Relaxed surfaces of HfPtSn (F-43m)

Miller indices refer to the conventional cell with roughly a = 6.3 Å. A slab's termination, or an adsorbate's site, needn't be the most stable one. Unless it was free, the lattice is the bulk crystal's, which may come from another functional.

A (111) slab (4 Hf, 4 Pt and 4 Sn atoms), relaxed in r2SCAN with the first 6 atoms held:
12
Lattice="4.4861 0 0 -2.2431 3.8851 0 0 0 27.8201" pbc="T T F"
Sn 2.243 1.295 11.163
Pt 0 0 12.079
Hf 0 2.59 12.994
Sn 0 0 14.826
Pt 0 2.59 15.741
Hf 2.243 1.295 16.657
Sn 0 2.59 7.701
Pt 2.243 1.295 8.461
Hf 0 0 9.289
Sn 0 2.59 18.485
Pt 2.243 1.295 19.462
Hf 0 0 20.187

A (100) slab (10 Hf, 10 Pt and 10 Sn atoms), relaxed in r2SCAN:
30
Lattice="6.3443 0 0 0 6.3443 0 0 0 30.8608" pbc="T T F"
Pt 1.586 4.758 7.867
Sn 3.315 0.143 8.921
Sn 6.201 3.029 8.921
Hf 6.337 0.007 9.17
Hf 3.179 3.165 9.17
Pt 1.586 1.586 10.713
Pt 4.758 4.758 10.713
Hf 0.001 3.173 12.238
Hf 3.171 6.343 12.238
Sn 6.343 0.001 12.278
Sn 3.174 3.171 12.278
Pt 4.758 1.586 13.839
Pt 1.586 4.758 13.84
Hf 0.001 0 15.43
Sn 3.173 0 15.43
Sn 0 3.172 15.43
Hf 3.172 3.172 15.43
Pt 1.586 1.586 17.021
Pt 4.758 4.758 17.022
Hf 3.171 0.001 18.623
Hf 0.001 3.171 18.623
Sn 3.174 3.174 18.582
Sn 6.343 6.343 18.582
Pt 4.758 1.586 20.147
Pt 1.586 4.758 20.147
Hf 3.179 3.179 21.69
Hf 6.337 6.337 21.69
Sn 6.201 3.315 21.94
Sn 3.315 6.201 21.94
Pt 1.586 1.586 22.994

A (110) slab (7 Hf, 7 Pt and 7 Sn atoms), relaxed in r2SCAN:
21
Lattice="4.4861 0 0 0 6.3443 0 0 0 28.4583" pbc="T T F"
Sn 0 3.309 7.244
Hf 0 0.031 7.608
Pt 2.243 1.568 7.649
Hf 2.243 3.145 9.698
Pt 0 4.767 9.752
Sn 2.243 6.293 9.78
Pt 2.243 1.563 11.99
Sn 0 3.155 11.977
Hf 0 6.332 11.995
Hf 2.243 3.153 14.229
Pt 0 4.744 14.229
Sn 2.243 6.323 14.229
Pt 2.243 1.563 16.469
Sn 0 3.155 16.481
Hf 0 6.332 16.463
Pt 0 4.767 18.706
Sn 2.243 6.293 18.678
Hf 2.243 3.145 18.76
Pt 2.243 1.568 20.81
Hf 0 0.031 20.851
Sn 0 3.309 21.215

A (331) slab (10 Hf, 10 Pt and 10 Sn atoms), relaxed in r2SCAN with the first 12 atoms held:
30
Lattice="4.4861 0 0 2.2431 9.7772 0 0 0 28.8271" pbc="T T F"
Sn 4.486 4.117 11.866
Pt 2.243 2.573 12.23
Hf 4.486 1.029 12.594
Sn 2.243 7.719 13.322
Pt 4.486 6.175 13.686
Hf 2.243 4.631 14.05
Sn 2.243 1.544 14.777
Pt 0 0 15.141
Hf 4.486 8.233 15.505
Sn 4.486 5.146 16.233
Pt 2.243 3.602 16.597
Hf 4.486 2.058 16.961
Sn 4.486 2.92 7.64
Pt 2.243 1.466 8.045
Hf 2.243 9.684 8.331
Sn 2.243 6.724 8.705
Pt 4.486 5.115 9.338
Hf 2.243 3.651 9.618
Sn 2.243 0.47 10.494
Pt 2.243 8.731 10.787
Hf 4.486 7.163 11.095
Sn 2.243 8.773 17.715
Pt 4.486 7.235 18.038
Hf 2.243 5.683 18.406
Sn 2.243 2.487 19.1
Pt 4.486 1.004 19.579
Hf 4.486 9.226 19.893
Pt 2.243 4.608 20.768
Sn 4.487 6.331 20.794
Hf 4.486 3.213 21.082
